Relaxed crystal structures

CaNiSi (P4/nmm), relaxed in r2SCAN:
{"group": "P4/nmm", "origin": 2, "cell": {"a": 4.076, "c": 6.632}, "sites": [["Ni", "2a", 0.75, 0.25, 0], ["Si", "2c", 0.25, 0.25, 0.1707], ["Ca", "2c", 0.25, 0.25, 0.6754]]}

Ba2Ca2Ni13 (R-3m), relaxed in r2SCAN:
{"group": "R-3m", "cell": {"a": 4.83, "c": 49.428}, "sites": [["Ca", "6c", 0, 0, 0.0387], ["Ba", "6c", 0, 0, 0.1195], ["Ni", "6c", 0, 0, 0.2934], ["Ni", "6c", 0, 0, 0.3732], ["Ni", "9e", 0.5, 0, 0], ["Ni", "18h", 0.5, 0.5, 0.0787]]}

Ca4Ni13 (R-3m), relaxed in r2SCAN:
{"group": "R-3m", "cell": {"a": 4.877, "c": 36.843}, "sites": [["Ca", "6c", 0, 0, 0.0501], ["Ca", "6c", 0, 0, 0.146], ["Ni", "6c", 0, 0, 0.2799], ["Ni", "6c", 0, 0, 0.3868], ["Ni", "9e", 0.5, 0, 0], ["Ni", "18h", 0.5006, 0.4994, 0.1053]]}

Sr2Ca2Ni13 (R-3m), relaxed in r2SCAN:
{"group": "R-3m", "cell": {"a": 4.882, "c": 39.24}, "sites": [["Ca", "6c", 0, 0, 0.0474], ["Sr", "6c", 0, 0, 0.1413], ["Ni", "6c", 0, 0, 0.2833], ["Ni", "6c", 0, 0, 0.3835], ["Ni", "9e", 0.5, 0, 0], ["Ni", "18h", 0.5004, 0.4996, 0.0987]]}

SrCa3Ni13 (R3m), relaxed in r2SCAN:
{"group": "R3m", "cell": {"a": 4.878, "c": 38.116}, "sites": [["Sr", "3a", 0, 0, 0.1465], ["Ca", "3a", 0, 0, 0.0492], ["Ca", "3a", 0, 0, 0.952], ["Ca", "3a", 0, 0, 0.86], ["Ni", "3a", 0, 0, 0.2815], ["Ni", "3a", 0, 0, 0.3849], ["Ni", "3a", 0, 0, 0.6149], ["Ni", "3a", 0, 0, 0.718], ["Ni", "9b", 0.4999, 0.5001, -0.0001], ["Ni", "9b", 0.5005, 0.4995, 0.1016], ["Ni", "9b", 0.4995, 0.5005, 0.8981]]}

SrCa4Ni18 (R3m), relaxed in r2SCAN:
{"group": "R3m", "cell": {"a": 4.877, "c": 49.9}, "sites": [["Sr", "3a", 0, 0, 0.1511], ["Ca", "3a", 0, 0, 0.0764], ["Ca", "3a", 0, 0, 0.0001], ["Ca", "3a", 0, 0, 0.9244], ["Ca", "3a", 0, 0, 0.8539], ["Ni", "3a", 0, 0, 0.2547], ["Ni", "3a", 0, 0, 0.3333], ["Ni", "3a", 0, 0, 0.4119], ["Ni", "3a", 0, 0, 0.588], ["Ni", "3a", 0, 0, 0.6666], ["Ni", "3a", 0, 0, 0.745], ["Ni", "9b", 0.4999, 0.5001, 0.039], ["Ni", "9b", 0.5, 0.5, 0.961], ["Ni", "9b", 0.5005, 0.4995, 0.1167], ["Ni", "9b", 0.4996, 0.5004, 0.8831]]}

CaNi3Al2 (P4/nmm), relaxed in r2SCAN:
{"group": "P4/nmm", "origin": 2, "cell": {"a": 3.881, "c": 13.472}, "sites": [["Ni", "2a", 0.75, 0.25, 0], ["Ni", "4f", 0.75, 0.25, 0.2202], ["Al", "2c", 0.25, 0.25, 0.1147], ["Al", "2c", 0.25, 0.25, 0.8843], ["Ca", "2c", 0.25, 0.25, 0.3773]]}

LaNi3Al2 (P4/nmm), relaxed in r2SCAN:
{"group": "P4/nmm", "origin": 2, "cell": {"a": 3.899, "c": 13.515}, "sites": [["Ni", "2a", 0.75, 0.25, 0], ["Ni", "4f", 0.75, 0.25, 0.222], ["Al", "2c", 0.25, 0.25, 0.1117], ["Al", "2c", 0.25, 0.25, 0.8861], ["La", "2c", 0.25, 0.25, 0.3731]]}

SrCa3Ni13 (R3m), relaxed in r2SCAN:
{"group": "R3m", "cell": {"a": 4.927, "c": 36.74}, "sites": [["Ca", "3a", 0, 0, 0.1465], ["Sr", "3a", 0, 0, 0.0499], ["Ca", "3a", 0, 0, 0.9487], ["Ca", "3a", 0, 0, 0.8535], ["Ni", "3a", 0, 0, 0.279], ["Ni", "3a", 0, 0, 0.3866], ["Ni", "3a", 0, 0, 0.6124], ["Ni", "3a", 0, 0, 0.72], ["Ni", "9b", 0.5, 0.5, -0.0012], ["Ni", "9b", 0.5007, 0.4993, 0.1057], ["Ni", "9b", 0.4993, 0.5007, 0.894]]}

SrCa3Ni13 (R3m), relaxed in r2SCAN:
{"group": "R3m", "cell": {"a": 4.948, "c": 35.557}, "sites": [["Ca", "3a", 0, 0, 0.149], ["Sr", "3a", 0, 0, 0.0521], ["Ca", "3a", 0, 0, 0.9483], ["Ca", "3a", 0, 0, 0.8524], ["Ni", "3a", 0, 0, 0.278], ["Ni", "3a", 0, 0, 0.3883], ["Ni", "3a", 0, 0, 0.6127], ["Ni", "3a", 0, 0, 0.4992], ["Ni", "9b", 0.4992, 0.5008, -0.0005], ["Ni", "9b", 0.5021, 0.4979, 0.1091], ["Ni", "9b", 0.5017, 0.4983, 0.8913]]}
